Relaxed surfaces of Mg2Au5Al (Pbam)

Miller indices refer to the conventional cell with roughly a = 5.7 Å, b = 11.1 Å, c = 4.4 Å. A slab's termination, or an adsorbate's site, needn't be the most stable one. Unless it was free, the lattice is the bulk crystal's, which may come from another functional.

A (201) slab with H added as an adsorbate (Al8Au40HMg16), relaxed in r2SCAN with the first 32 atoms held:
65
Lattice="10.3391 0 0 0 11.1437 0 0 0 22.1009" pbc="T T F"
Au 2.166 1.153 5.947
Mg 7.257 1.593 5.877
Mg 2.087 3.979 5.877
Au 7.336 4.419 5.947
Au 9.828 2.641 5.957
Au 4.658 2.931 5.957
Au 4.958 0.024 6.323
Al 10.157 0.051 6.287
Al 4.988 5.52 6.287
Au 10.127 5.548 6.323
Au 5.03 8.148 6.435
Au 10.2 8.568 6.435
Au 2.522 6.708 6.487
Mg 7.718 7.139 6.476
Mg 2.549 9.577 6.476
Au 7.691 10.008 6.487
Mg 3.614 1.599 8.245
Mg 8.783 3.973 8.245
Au 8.833 1.104 8.338
Au 3.663 4.467 8.338
Au 6.258 2.614 8.381
Au 1.088 2.957 8.381
Al 1.242 5.606 8.554
Al 6.412 11.109 8.554
Au 1.251 0.022 8.686
Au 6.421 5.55 8.686
Au 1.414 8.213 8.849
Au 6.584 8.503 8.849
Mg 4.049 7.191 8.887
Mg 9.218 9.525 8.887
Au 9.162 6.679 8.95
Au 3.992 10.037 8.95
Au 5.204 1.093 10.642
Au 10.32 4.463 10.638
Mg 10.316 1.615 10.701
Au 2.601 2.627 10.733
Mg 5.127 3.938 10.684
Au 7.757 2.915 10.769
Au 2.73 5.555 10.896
Au 7.976 11.128 10.906
Al 2.792 0.021 11.037
Al 7.912 5.538 11.039
Au 8.087 8.192 11.235
Au 0.396 10.01 11.244
Au 5.511 6.681 11.264
Mg 0.396 7.175 11.343
Au 3.006 8.497 11.279
Mg 5.605 9.54 11.372
Au 1.54 1.128 13.101
Mg 6.632 1.594 13.124
Au 9.341 2.573 13.14
Au 4.117 2.925 13.146
Mg 1.428 3.98 13.12
Au 6.583 4.451 13.069
Al 4.089 5.527 13.218
Au 9.343 5.578 13.271
Au 4.27 11.08 13.268
Al 9.458 11.102 13.295
Au 9.678 8.487 13.636
Au 7.128 10.086 13.638
Au 1.759 6.68 13.665
Mg 7.072 7.19 13.737
Au 4.415 8.115 13.665
Mg 1.914 9.535 13.722
H 5.409 7.769 14.95

A (201) slab with H added as an adsorbate (Al8Au40HMg16), relaxed in r2SCAN with the first 32 atoms held:
65
Lattice="10.3391 0 0 0 11.1437 0 0 0 22.1009" pbc="T T F"
Au 2.166 1.153 5.947
Mg 7.257 1.593 5.877
Mg 2.087 3.979 5.877
Au 7.336 4.419 5.947
Au 9.828 2.641 5.957
Au 4.658 2.931 5.957
Au 4.958 0.024 6.323
Al 10.157 0.051 6.287
Al 4.988 5.52 6.287
Au 10.127 5.548 6.323
Au 5.03 8.148 6.435
Au 10.2 8.568 6.435
Au 2.522 6.708 6.487
Mg 7.718 7.139 6.476
Mg 2.549 9.577 6.476
Au 7.691 10.008 6.487
Mg 3.614 1.599 8.245
Mg 8.783 3.973 8.245
Au 8.833 1.104 8.338
Au 3.663 4.467 8.338
Au 6.258 2.614 8.381
Au 1.088 2.957 8.381
Al 1.242 5.606 8.554
Al 6.412 11.109 8.554
Au 1.251 0.022 8.686
Au 6.421 5.55 8.686
Au 1.414 8.213 8.849
Au 6.584 8.503 8.849
Mg 4.049 7.191 8.887
Mg 9.218 9.525 8.887
Au 9.162 6.679 8.95
Au 3.992 10.037 8.95
Au 5.196 1.096 10.64
Au 0.01 4.455 10.635
Mg 10.297 1.611 10.697
Mg 5.138 3.948 10.697
Au 2.596 2.633 10.755
Au 7.756 2.899 10.754
Au 2.773 5.566 10.913
Au 7.942 11.098 10.946
Al 2.764 0.024 11.023
Al 7.944 5.527 11.037
Au 8.091 8.188 11.229
Au 2.986 8.515 11.237
Au 5.534 6.696 11.271
Mg 0.42 7.171 11.333
Au 0.369 10.014 11.252
Mg 5.59 9.552 11.413
Au 1.451 1.145 13.089
Mg 6.649 1.527 13.131
Au 9.316 2.611 13.135
Mg 1.478 4.003 13.124
Au 6.675 4.415 13.086
Au 4.175 2.962 13.152
Au 4.178 0.023 13.254
Al 4.205 5.574 13.272
Au 9.439 5.598 13.26
Al 9.4 11.097 13.307
Au 1.882 6.72 13.636
Au 9.734 8.468 13.625
Mg 7.128 7.117 13.682
Au 4.424 8.183 13.715
Mg 1.917 9.562 13.733
Au 7.134 9.987 13.754
H 5.958 8.65 14.509

A (201) slab with H added as an adsorbate (Al8Au40HMg16), relaxed in r2SCAN with the first 32 atoms held:
65
Lattice="10.3391 0 0 0 11.1437 0 0 0 22.1009" pbc="T T F"
Au 2.166 1.153 5.947
Mg 7.257 1.593 5.877
Mg 2.087 3.979 5.877
Au 7.336 4.419 5.947
Au 9.828 2.641 5.957
Au 4.658 2.931 5.957
Au 4.958 0.024 6.323
Al 10.157 0.051 6.287
Al 4.988 5.52 6.287
Au 10.127 5.548 6.323
Au 5.03 8.148 6.435
Au 10.2 8.568 6.435
Au 2.522 6.708 6.487
Mg 7.718 7.139 6.476
Mg 2.549 9.577 6.476
Au 7.691 10.008 6.487
Mg 3.614 1.599 8.245
Mg 8.783 3.973 8.245
Au 8.833 1.104 8.338
Au 3.663 4.467 8.338
Au 6.258 2.614 8.381
Au 1.088 2.957 8.381
Al 1.242 5.606 8.554
Al 6.412 11.109 8.554
Au 1.251 0.022 8.686
Au 6.421 5.55 8.686
Au 1.414 8.213 8.849
Au 6.584 8.503 8.849
Mg 4.049 7.191 8.887
Mg 9.218 9.525 8.887
Au 9.162 6.679 8.95
Au 3.992 10.037 8.95
Au 5.195 1.099 10.639
Mg 10.314 1.625 10.701
Au 2.619 2.644 10.741
Au 7.785 2.916 10.741
Mg 5.155 3.948 10.701
Au 0.039 4.486 10.659
Au 2.78 5.581 10.946
Au 7.938 11.114 10.933
Al 2.773 0.023 11.035
Al 7.961 5.529 11.042
Au 5.547 6.687 11.245
Au 8.121 8.182 11.217
Au 2.924 8.497 11.232
Au 0.361 10.032 11.261
Mg 0.42 7.166 11.423
Mg 5.573 9.535 11.357
Au 1.487 1.146 13.091
Mg 6.642 1.555 13.114
Au 4.175 2.977 13.145
Mg 1.502 4.004 13.089
Au 6.688 4.403 13.119
Au 9.328 2.569 13.155
Au 9.309 5.538 13.341
Al 4.312 5.596 13.299
Au 4.21 11.136 13.265
Al 9.343 11.112 13.311
Au 9.637 8.566 13.637
Mg 7.09 7.183 13.728
Au 4.541 8.237 13.666
Mg 1.911 9.57 13.733
Au 6.969 9.995 13.671
Au 2.078 6.773 13.764
H 0.651 5.741 14.109

A (201) slab with S added as an adsorbate (Al8Au40Mg16S), relaxed in r2SCAN with the first 32 atoms held:
65
Lattice="10.3391 0 0 0 11.1437 0 0 0 22.1009" pbc="T T F"
Au 2.166 1.153 5.947
Mg 7.257 1.593 5.877
Mg 2.087 3.979 5.877
Au 7.336 4.419 5.947
Au 9.828 2.641 5.957
Au 4.658 2.931 5.957
Au 4.958 0.024 6.323
Al 10.157 0.051 6.287
Al 4.988 5.52 6.287
Au 10.127 5.548 6.323
Au 5.03 8.148 6.435
Au 10.2 8.568 6.435
Au 2.522 6.708 6.487
Mg 7.718 7.139 6.476
Mg 2.549 9.577 6.476
Au 7.691 10.008 6.487
Mg 3.614 1.599 8.245
Mg 8.783 3.973 8.245
Au 8.833 1.104 8.338
Au 3.663 4.467 8.338
Au 6.258 2.614 8.381
Au 1.088 2.957 8.381
Al 1.242 5.606 8.554
Al 6.412 11.109 8.554
Au 1.251 0.022 8.686
Au 6.421 5.55 8.686
Au 1.414 8.213 8.849
Au 6.584 8.503 8.849
Mg 4.049 7.191 8.887
Mg 9.218 9.525 8.887
Au 9.162 6.679 8.95
Au 3.992 10.037 8.95
Au 5.188 1.103 10.629
Au 0.039 4.463 10.642
Mg 10.325 1.606 10.706
Au 2.59 2.688 10.738
Au 7.829 2.869 10.677
Mg 5.14 3.939 10.713
Au 7.965 11.093 10.904
Al 2.76 0.063 10.998
Al 7.924 5.502 11.017
Au 2.81 5.609 10.957
Au 0.383 10.019 11.244
Mg 0.387 7.185 11.294
Au 8.02 8.126 11.272
Au 2.969 8.52 11.253
Mg 5.571 9.542 11.347
Au 5.51 6.622 11.404
Au 6.727 4.257 13.015
Au 1.488 1.149 13.096
Mg 6.646 1.475 13.111
Au 4.191 0.008 13.228
Au 9.313 2.56 13.154
Au 4.156 2.882 13.163
Mg 1.481 3.975 13.15
Au 9.391 5.548 13.217
Al 9.411 11.075 13.28
Al 4.238 5.434 13.458
Au 1.845 6.692 13.534
Au 9.704 8.451 13.607
Au 7.103 9.942 13.599
Au 4.442 8.437 13.704
Mg 1.883 9.57 13.725
Mg 7.163 7.068 13.883
S 5.151 6.581 15.188

A (201) slab with S added as an adsorbate (Al8Au40Mg16S), relaxed in r2SCAN with the first 32 atoms held:
65
Lattice="10.3391 0 0 0 11.1437 0 0 0 22.1009" pbc="T T F"
Au 2.166 1.153 5.947
Mg 7.257 1.593 5.877
Mg 2.087 3.979 5.877
Au 7.336 4.419 5.947
Au 9.828 2.641 5.957
Au 4.658 2.931 5.957
Au 4.958 0.024 6.323
Al 10.157 0.051 6.287
Al 4.988 5.52 6.287
Au 10.127 5.548 6.323
Au 5.03 8.148 6.435
Au 10.2 8.568 6.435
Au 2.522 6.708 6.487
Mg 7.718 7.139 6.476
Mg 2.549 9.577 6.476
Au 7.691 10.008 6.487
Mg 3.614 1.599 8.245
Mg 8.783 3.973 8.245
Au 8.833 1.104 8.338
Au 3.663 4.467 8.338
Au 6.258 2.614 8.381
Au 1.088 2.957 8.381
Al 1.242 5.606 8.554
Al 6.412 11.109 8.554
Au 1.251 0.022 8.686
Au 6.421 5.55 8.686
Au 1.414 8.213 8.849
Au 6.584 8.503 8.849
Mg 4.049 7.191 8.887
Mg 9.218 9.525 8.887
Au 9.162 6.679 8.95
Au 3.992 10.037 8.95
Au 5.197 1.1 10.637
Au 0.004 4.473 10.63
Mg 10.31 1.59 10.708
Au 2.581 2.625 10.718
Au 7.792 2.899 10.736
Mg 5.155 3.939 10.665
Au 7.959 11.1 10.916
Al 2.77 0 11.015
Au 2.777 5.546 11.046
Al 7.909 5.532 11.001
Au 8.132 8.163 11.211
Au 5.5 6.683 11.339
Au 2.968 8.455 11.257
Mg 5.59 9.552 11.332
Au 0.388 9.966 11.255
Mg 0.435 7.124 11.463
Au 1.475 1.085 13.094
Mg 6.643 1.518 13.111
Au 4.152 2.871 13.07
Mg 1.427 3.939 13.082
Au 6.684 4.37 13.087
Au 4.183 0.032 13.24
Au 9.304 2.55 13.171
Al 4.284 5.395 13.259
Au 9.275 5.463 13.305
Al 9.403 11.112 13.297
Au 7.11 9.965 13.613
Mg 7.144 7.142 13.715
Au 4.722 8.49 13.726
Au 9.636 8.563 13.69
Mg 1.948 9.449 13.666
Au 1.277 6.607 14.068
S 3.534 6.641 14.968

A (041) slab with H added as an adsorbate (Al16Au80HMg32), relaxed in r2SCAN with the first 64 atoms held:
129
Lattice="11.2557 0 0 0 20.6174 0 0 0 21.81" pbc="T T F"
Au 4.568 3.612 5.938
Au 10.196 3.612 5.938
Au 3.874 13.921 5.938
Au 9.502 13.921 5.938
Mg 4.641 8.799 5.98
Mg 10.269 8.799 5.98
Mg 3.801 19.108 5.98
Mg 9.429 19.108 5.98
Au 2.802 1.174 6.094
Au 8.429 1.174 6.094
Au 0.325 6.245 6.118
Au 5.952 6.245 6.118
Au 0.012 11.482 6.094
Au 5.64 11.482 6.094
Au 2.489 16.554 6.118
Au 8.117 16.554 6.118
Al 0.003 1.268 6.166
Al 5.631 1.268 6.166
Mg 1.785 3.858 6.174
Mg 7.413 3.858 6.174
Au 3.136 6.402 6.217
Au 8.764 6.402 6.217
Al 2.811 11.577 6.166
Al 8.439 11.577 6.166
Mg 1.029 14.167 6.174
Mg 6.656 14.167 6.174
Au 5.306 16.711 6.217
Au 10.934 16.711 6.217
Au 1.782 9.128 6.294
Au 7.41 9.128 6.294
Au 1.032 19.437 6.294
Au 6.659 19.437 6.294
Mg 4.631 5.168 8.252
Mg 10.259 5.168 8.252
Au 3.808 10.279 8.252
Au 9.436 10.279 8.252
Mg 3.811 15.476 8.252
Mg 9.439 15.476 8.252
Au 4.634 20.588 8.252
Au 10.262 20.588 8.252
Au 0.445 2.601 8.408
Au 6.073 2.601 8.408
Al 2.747 7.836 8.401
Al 8.375 7.836 8.401
Au 2.369 12.91 8.408
Au 7.997 12.91 8.408
Al 0.067 18.144 8.401
Al 5.695 18.144 8.401
Au 0.017 7.866 8.532
Au 5.644 7.866 8.532
Au 2.797 18.175 8.532
Au 8.425 18.175 8.532
Mg 1.865 0.232 8.592
Mg 7.493 0.232 8.592
Mg 0.949 10.541 8.592
Mg 6.576 10.541 8.592
Au 3.246 2.771 8.662
Au 8.873 2.771 8.662
Au 5.196 13.08 8.662
Au 10.824 13.08 8.662
Au 1.791 5.373 8.782
Au 7.419 5.373 8.782
Au 1.023 15.682 8.782
Au 6.651 15.682 8.782
Au 3.844 6.676 10.529
Au 9.472 6.674 10.529
Au 4.579 16.965 10.524
Au 10.221 16.972 10.529
Au 0.406 19.579 10.649
Mg 4.68 1.513 10.716
Mg 10.307 1.518 10.718
Au 2.396 9.278 10.657
Au 8.024 9.272 10.655
Mg 3.761 11.827 10.71
Mg 9.402 11.803 10.719
Au 6.032 19.569 10.662
Au 5.612 4.193 10.782
Au 11.245 4.198 10.787
Au 8.494 14.483 10.757
Al 2.88 4.224 10.899
Al 8.511 4.225 10.904
Au 5.198 9.449 10.9
Au 10.828 9.436 10.91
Al 5.558 14.524 10.927
Al 11.21 14.502 10.887
Au 2.839 14.553 10.86
Au 3.234 19.762 10.908
Au 8.864 19.772 10.893
Au 6.639 12.074 11.044
Au 1.822 1.78 11.067
Au 7.444 1.784 11.06
Mg 1.006 6.882 11.068
Mg 6.632 6.878 11.066
Au 1.009 12.073 11.06
Mg 1.802 17.195 11.11
Mg 7.409 17.173 11.067
Au 3.864 2.97 13.029
Au 9.48 2.959 13.031
Au 4.605 13.149 13.014
Au 10.229 13.201 13.021
Al 8.456 0.507 13.145
Au 8.15 5.648 13.113
Au 2.519 5.65 13.107
Mg 3.865 8.19 13.13
Mg 9.493 8.193 13.144
Al 5.673 10.747 13.139
Au 0.225 15.905 13.093
Mg 4.572 18.519 13.116
Mg 10.203 18.504 13.128
Al 2.863 0.539 13.155
Au 5.615 0.583 13.227
Au 11.201 0.6 13.228
Au 5.331 5.804 13.22
Au 10.96 5.818 13.225
Al 0.017 10.767 13.151
Au 2.825 10.857 13.226
Au 8.466 10.864 13.227
Au 5.923 15.91 13.157
Au 8.713 16.143 13.201
Mg 0.998 3.263 13.342
Mg 6.635 3.26 13.345
Mg 1.831 13.559 13.341
Mg 7.465 13.551 13.315
Au 7.373 18.797 13.35
Au 1.083 8.426 13.395
Au 6.714 8.406 13.395
Au 1.699 18.897 13.373
Au 2.909 16.238 13.461
H 4.483 16.545 14.175

A (041) slab with H added as an adsorbate (Al16Au80HMg32), relaxed in r2SCAN with the first 64 atoms held:
129
Lattice="11.2557 0 0 0 20.6174 0 0 0 21.81" pbc="T T F"
Au 4.568 3.612 5.938
Au 10.196 3.612 5.938
Au 3.874 13.921 5.938
Au 9.502 13.921 5.938
Mg 4.641 8.799 5.98
Mg 10.269 8.799 5.98
Mg 3.801 19.108 5.98
Mg 9.429 19.108 5.98
Au 2.802 1.174 6.094
Au 8.429 1.174 6.094
Au 0.325 6.245 6.118
Au 5.952 6.245 6.118
Au 0.012 11.482 6.094
Au 5.64 11.482 6.094
Au 2.489 16.554 6.118
Au 8.117 16.554 6.118
Al 0.003 1.268 6.166
Al 5.631 1.268 6.166
Mg 1.785 3.858 6.174
Mg 7.413 3.858 6.174
Au 3.136 6.402 6.217
Au 8.764 6.402 6.217
Al 2.811 11.577 6.166
Al 8.439 11.577 6.166
Mg 1.029 14.167 6.174
Mg 6.656 14.167 6.174
Au 5.306 16.711 6.217
Au 10.934 16.711 6.217
Au 1.782 9.128 6.294
Au 7.41 9.128 6.294
Au 1.032 19.437 6.294
Au 6.659 19.437 6.294
Mg 4.631 5.168 8.252
Mg 10.259 5.168 8.252
Au 3.808 10.279 8.252
Au 9.436 10.279 8.252
Mg 3.811 15.476 8.252
Mg 9.439 15.476 8.252
Au 4.634 20.588 8.252
Au 10.262 20.588 8.252
Au 0.445 2.601 8.408
Au 6.073 2.601 8.408
Al 2.747 7.836 8.401
Al 8.375 7.836 8.401
Au 2.369 12.91 8.408
Au 7.997 12.91 8.408
Al 0.067 18.144 8.401
Al 5.695 18.144 8.401
Au 0.017 7.866 8.532
Au 5.644 7.866 8.532
Au 2.797 18.175 8.532
Au 8.425 18.175 8.532
Mg 1.865 0.232 8.592
Mg 7.493 0.232 8.592
Mg 0.949 10.541 8.592
Mg 6.576 10.541 8.592
Au 3.246 2.771 8.662
Au 8.873 2.771 8.662
Au 5.196 13.08 8.662
Au 10.824 13.08 8.662
Au 1.791 5.373 8.782
Au 7.419 5.373 8.782
Au 1.023 15.682 8.782
Au 6.651 15.682 8.782
Au 3.843 6.68 10.529
Au 9.474 6.68 10.53
Au 4.602 16.972 10.527
Au 10.244 16.977 10.546
Mg 4.673 1.506 10.716
Mg 10.304 1.524 10.711
Au 2.398 9.283 10.653
Au 8.027 9.282 10.658
Mg 3.775 11.81 10.727
Mg 9.404 11.82 10.73
Au 0.388 19.576 10.674
Au 6.014 19.579 10.663
Au 5.607 4.187 10.788
Au 11.246 4.193 10.783
Au 2.836 14.48 10.769
Au 8.469 14.488 10.779
Al 2.881 4.225 10.903
Al 8.512 4.232 10.903
Au 5.2 9.438 10.912
Au 10.83 9.446 10.906
Al 5.573 14.512 10.915
Al 11.196 14.515 10.926
Au 3.206 19.754 10.929
Au 8.843 19.785 10.886
Au 1.819 1.778 11.08
Au 7.445 1.794 11.065
Mg 1.006 6.884 11.067
Mg 6.632 6.879 11.067
Au 1.003 12.072 11.058
Au 6.637 12.065 11.055
Mg 1.821 17.195 11.091
Mg 7.445 17.199 11.054
Au 3.866 2.964 13.031
Au 9.473 2.982 13.034
Au 4.625 13.193 13.039
Au 2.517 5.662 13.11
Au 8.145 5.661 13.115
Mg 3.872 8.194 13.143
Mg 9.499 8.195 13.143
Au 10.236 13.207 13.061
Au 0.313 15.873 13.149
Au 5.961 15.96 13.105
Mg 4.56 18.497 13.146
Mg 10.175 18.53 13.098
Al 2.903 0.534 13.167
Al 8.452 0.503 13.15
Au 5.64 0.571 13.211
Au 11.171 0.629 13.213
Au 5.326 5.805 13.224
Au 10.956 5.813 13.219
Al 0.03 10.769 13.151
Al 5.664 10.759 13.152
Au 2.845 10.86 13.237
Au 8.475 10.863 13.232
Au 3.184 16.033 13.164
Au 8.746 16.119 13.186
Mg 1.004 3.271 13.345
Mg 6.633 3.264 13.347
Mg 1.844 13.523 13.344
Mg 7.467 13.549 13.334
Au 1.089 8.429 13.396
Au 6.717 8.414 13.394
Au 7.365 18.771 13.37
Au 1.74 18.917 13.463
H 0.588 17.588 13.937

A (041) slab with H added as an adsorbate (Al16Au80HMg32), relaxed in r2SCAN with the first 64 atoms held:
129
Lattice="11.2557 0 0 0 20.6174 0 0 0 21.81" pbc="T T F"
Au 4.568 3.612 5.938
Au 10.196 3.612 5.938
Au 3.874 13.921 5.938
Au 9.502 13.921 5.938
Mg 4.641 8.799 5.98
Mg 10.269 8.799 5.98
Mg 3.801 19.108 5.98
Mg 9.429 19.108 5.98
Au 2.802 1.174 6.094
Au 8.429 1.174 6.094
Au 0.325 6.245 6.118
Au 5.952 6.245 6.118
Au 0.012 11.482 6.094
Au 5.64 11.482 6.094
Au 2.489 16.554 6.118
Au 8.117 16.554 6.118
Al 0.003 1.268 6.166
Al 5.631 1.268 6.166
Mg 1.785 3.858 6.174
Mg 7.413 3.858 6.174
Au 3.136 6.402 6.217
Au 8.764 6.402 6.217
Al 2.811 11.577 6.166
Al 8.439 11.577 6.166
Mg 1.029 14.167 6.174
Mg 6.656 14.167 6.174
Au 5.306 16.711 6.217
Au 10.934 16.711 6.217
Au 1.782 9.128 6.294
Au 7.41 9.128 6.294
Au 1.032 19.437 6.294
Au 6.659 19.437 6.294
Mg 4.631 5.168 8.252
Mg 10.259 5.168 8.252
Au 3.808 10.279 8.252
Au 9.436 10.279 8.252
Mg 3.811 15.476 8.252
Mg 9.439 15.476 8.252
Au 4.634 20.588 8.252
Au 10.262 20.588 8.252
Au 0.445 2.601 8.408
Au 6.073 2.601 8.408
Al 2.747 7.836 8.401
Al 8.375 7.836 8.401
Au 2.369 12.91 8.408
Au 7.997 12.91 8.408
Al 0.067 18.144 8.401
Al 5.695 18.144 8.401
Au 0.017 7.866 8.532
Au 5.644 7.866 8.532
Au 2.797 18.175 8.532
Au 8.425 18.175 8.532
Mg 1.865 0.232 8.592
Mg 7.493 0.232 8.592
Mg 0.949 10.541 8.592
Mg 6.576 10.541 8.592
Au 3.246 2.771 8.662
Au 8.873 2.771 8.662
Au 5.196 13.08 8.662
Au 10.824 13.08 8.662
Au 1.791 5.373 8.782
Au 7.419 5.373 8.782
Au 1.023 15.682 8.782
Au 6.651 15.682 8.782
Au 3.84 6.658 10.535
Au 9.465 6.667 10.531
Au 4.595 16.977 10.534
Au 10.227 16.967 10.527
Au 2.37 9.24 10.614
Mg 4.68 1.511 10.725
Mg 10.304 1.514 10.726
Au 7.999 9.272 10.661
Mg 3.777 11.807 10.722
Mg 9.379 11.817 10.722
Au 0.414 19.591 10.655
Au 6.046 19.582 10.656
Au 5.62 4.175 10.781
Au 11.247 4.182 10.782
Au 2.843 14.501 10.803
Au 8.477 14.497 10.782
Al 2.88 4.212 10.908
Al 8.511 4.214 10.911
Au 5.181 9.406 10.886
Au 10.807 9.443 10.9
Al 5.543 14.516 10.918
Al 11.208 14.506 10.912
Au 3.245 19.771 10.898
Au 8.873 19.767 10.901
Mg 1.78 17.212 11.046
Au 1.815 1.772 11.063
Au 7.448 1.771 11.066
Mg 0.987 6.859 11.075
Mg 6.623 6.859 11.078
Au 1.035 12.071 11.091
Au 6.593 12.1 11.147
Mg 7.446 17.198 11.055
Au 3.86 2.948 13.046
Al 2.843 0.511 13.149
Au 9.48 2.94 13.051
Au 2.491 5.627 13.125
Au 8.126 5.63 13.13
Mg 3.863 8.122 13.148
Mg 9.483 8.161 13.13
Al 5.686 10.629 13.138
Al 0.033 10.719 13.148
Au 4.732 13.111 13.114
Au 10.293 13.178 13.051
Au 0.298 15.916 13.104
Au 5.94 15.995 13.07
Mg 10.231 18.506 13.128
Mg 4.613 18.562 13.136
Al 8.455 0.488 13.154
Au 5.628 0.585 13.24
Au 11.229 0.58 13.239
Au 5.301 5.736 13.23
Au 10.93 5.759 13.231
Au 2.818 10.712 13.152
Au 8.495 10.835 13.21
Au 8.754 16.151 13.213
Au 3.098 16.283 13.163
Mg 1.906 13.568 13.313
Mg 7.545 13.587 13.341
Mg 1 3.23 13.354
Mg 6.638 3.232 13.362
Au 1.04 8.347 13.42
Au 6.712 8.313 13.447
Au 1.73 18.83 13.393
Au 7.391 18.772 13.386
H 3.732 13.643 14.365

A (041) slab with S added as an adsorbate (Al16Au80Mg32S), relaxed in r2SCAN with the first 64 atoms held:
129
Lattice="11.2557 0 0 0 20.6174 0 0 0 21.81" pbc="T T F"
Au 4.568 3.612 5.938
Au 10.196 3.612 5.938
Au 3.874 13.921 5.938
Au 9.502 13.921 5.938
Mg 4.641 8.799 5.98
Mg 10.269 8.799 5.98
Mg 3.801 19.108 5.98
Mg 9.429 19.108 5.98
Au 2.802 1.174 6.094
Au 8.429 1.174 6.094
Au 0.325 6.245 6.118
Au 5.952 6.245 6.118
Au 0.012 11.482 6.094
Au 5.64 11.482 6.094
Au 2.489 16.554 6.118
Au 8.117 16.554 6.118
Al 0.003 1.268 6.166
Al 5.631 1.268 6.166
Mg 1.785 3.858 6.174
Mg 7.413 3.858 6.174
Au 3.136 6.402 6.217
Au 8.764 6.402 6.217
Al 2.811 11.577 6.166
Al 8.439 11.577 6.166
Mg 1.029 14.167 6.174
Mg 6.656 14.167 6.174
Au 5.306 16.711 6.217
Au 10.934 16.711 6.217
Au 1.782 9.128 6.294
Au 7.41 9.128 6.294
Au 1.032 19.437 6.294
Au 6.659 19.437 6.294
Mg 4.631 5.168 8.252
Mg 10.259 5.168 8.252
Au 3.808 10.279 8.252
Au 9.436 10.279 8.252
Mg 3.811 15.476 8.252
Mg 9.439 15.476 8.252
Au 4.634 20.588 8.252
Au 10.262 20.588 8.252
Au 0.445 2.601 8.408
Au 6.073 2.601 8.408
Al 2.747 7.836 8.401
Al 8.375 7.836 8.401
Au 2.369 12.91 8.408
Au 7.997 12.91 8.408
Al 0.067 18.144 8.401
Al 5.695 18.144 8.401
Au 0.017 7.866 8.532
Au 5.644 7.866 8.532
Au 2.797 18.175 8.532
Au 8.425 18.175 8.532
Mg 1.865 0.232 8.592
Mg 7.493 0.232 8.592
Mg 0.949 10.541 8.592
Mg 6.576 10.541 8.592
Au 3.246 2.771 8.662
Au 8.873 2.771 8.662
Au 5.196 13.08 8.662
Au 10.824 13.08 8.662
Au 1.791 5.373 8.782
Au 7.419 5.373 8.782
Au 1.023 15.682 8.782
Au 6.651 15.682 8.782
Au 3.796 6.687 10.548
Au 9.436 6.698 10.537
Au 4.613 16.985 10.531
Au 10.235 16.97 10.535
Au 0.409 19.586 10.649
Mg 4.667 1.496 10.726
Mg 10.289 1.508 10.726
Au 2.4 9.297 10.677
Mg 3.78 11.855 10.693
Au 6.044 19.586 10.656
Au 5.587 4.169 10.76
Au 11.226 4.174 10.752
Au 8.025 9.351 10.752
Au 2.822 14.525 10.752
Au 8.424 14.46 10.814
Al 2.866 4.191 10.902
Al 8.504 4.23 10.927
Au 10.84 9.42 10.855
Al 5.612 14.537 10.892
Al 11.219 14.524 10.859
Au 3.244 19.748 10.906
Au 8.865 19.762 10.9
Mg 6.585 6.857 10.984
Au 5.206 9.5 10.989
Mg 9.443 11.811 10.97
Mg 1.834 17.208 11.044
Mg 7.465 17.188 11.049
Au 1.799 1.745 11.055
Au 7.436 1.783 11.056
Mg 0.965 6.863 11.096
Au 1.001 12.088 11.142
Au 6.649 12.086 11.074
Au 9.425 2.898 13.049
Au 4.575 13.418 12.971
Al 2.771 0.445 13.149
Al 8.388 0.46 13.143
Au 3.806 2.868 13.053
Au 2.417 5.493 13.144
Au 7.99 5.661 13.098
Mg 3.705 8.204 13.102
Mg 9.442 8.215 13.082
Al 0.5 10.373 13.123
Au 10.253 13.63 13.057
Au 5.962 16.014 13.112
Au 0.369 16.117 13.123
Mg 10.178 18.531 13.145
Au 11.198 0.54 13.23
Au 5.599 0.563 13.237
Au 10.762 5.58 13.204
Au 5.17 5.681 13.166
Al 5.644 10.862 13.228
Au 3.008 11.044 13.212
Au 3.159 16.116 13.211
Au 8.762 16.155 13.238
Mg 4.559 18.522 13.153
Mg 6.574 3.226 13.346
Au 6.544 8.251 13.257
Mg 0.943 3.159 13.364
Mg 1.804 13.609 13.365
Au 1.718 18.731 13.38
Au 7.33 18.73 13.371
Mg 7.438 13.564 13.473
Au 0.993 7.937 13.607
Au 9.441 10.975 13.762
S 7.185 11.48 14.757

A (201) slab with CO added as an adsorbate (Al8Au40CMg16O), relaxed in r2SCAN with the first 32 atoms held:
66
Lattice="10.3391 0 0 0 11.1437 0 0 0 22.1009" pbc="T T F"
Au 2.166 1.153 5.947
Mg 7.257 1.593 5.877
Mg 2.087 3.979 5.877
Au 7.336 4.419 5.947
Au 9.828 2.641 5.957
Au 4.658 2.931 5.957
Au 4.958 0.024 6.323
Al 10.157 0.051 6.287
Al 4.988 5.52 6.287
Au 10.127 5.548 6.323
Au 5.03 8.148 6.435
Au 10.2 8.568 6.435
Au 2.522 6.708 6.487
Mg 7.718 7.139 6.476
Mg 2.549 9.577 6.476
Au 7.691 10.008 6.487
Mg 3.614 1.599 8.245
Mg 8.783 3.973 8.245
Au 8.833 1.104 8.338
Au 3.663 4.467 8.338
Au 6.258 2.614 8.381
Au 1.088 2.957 8.381
Al 1.242 5.606 8.554
Al 6.412 11.109 8.554
Au 1.251 0.022 8.686
Au 6.421 5.55 8.686
Au 1.414 8.213 8.849
Au 6.584 8.503 8.849
Mg 4.049 7.191 8.887
Mg 9.218 9.525 8.887
Au 9.162 6.679 8.95
Au 3.992 10.037 8.95
Au 5.188 1.117 10.635
Au 0.024 4.471 10.646
Mg 10.304 1.625 10.699
Au 7.772 2.923 10.75
Mg 5.142 3.956 10.707
Au 2.603 2.662 10.751
Au 2.784 5.598 10.911
Au 7.943 11.126 10.918
Al 2.777 0.047 11.041
Al 7.952 5.534 11.047
Au 5.541 6.679 11.248
Au 8.09 8.194 11.207
Au 2.923 8.532 11.246
Mg 0.399 7.186 11.34
Mg 5.572 9.545 11.341
Au 0.37 10.044 11.287
Au 1.486 1.159 13.08
Mg 6.639 1.572 13.121
Mg 1.474 4.009 13.124
Au 6.677 4.432 13.107
Au 9.325 2.601 13.159
Au 4.166 3.001 13.159
Al 4.23 5.63 13.305
Au 9.415 5.614 13.271
Au 4.236 11.134 13.254
Al 9.347 11.115 13.298
Au 1.879 6.715 13.606
Au 4.553 8.221 13.633
Au 9.652 8.509 13.617
Au 7.006 9.997 13.646
Mg 7.103 7.166 13.732
Mg 1.932 9.574 13.754
C 1.625 9.434 15.987
O 1.418 9.271 17.083
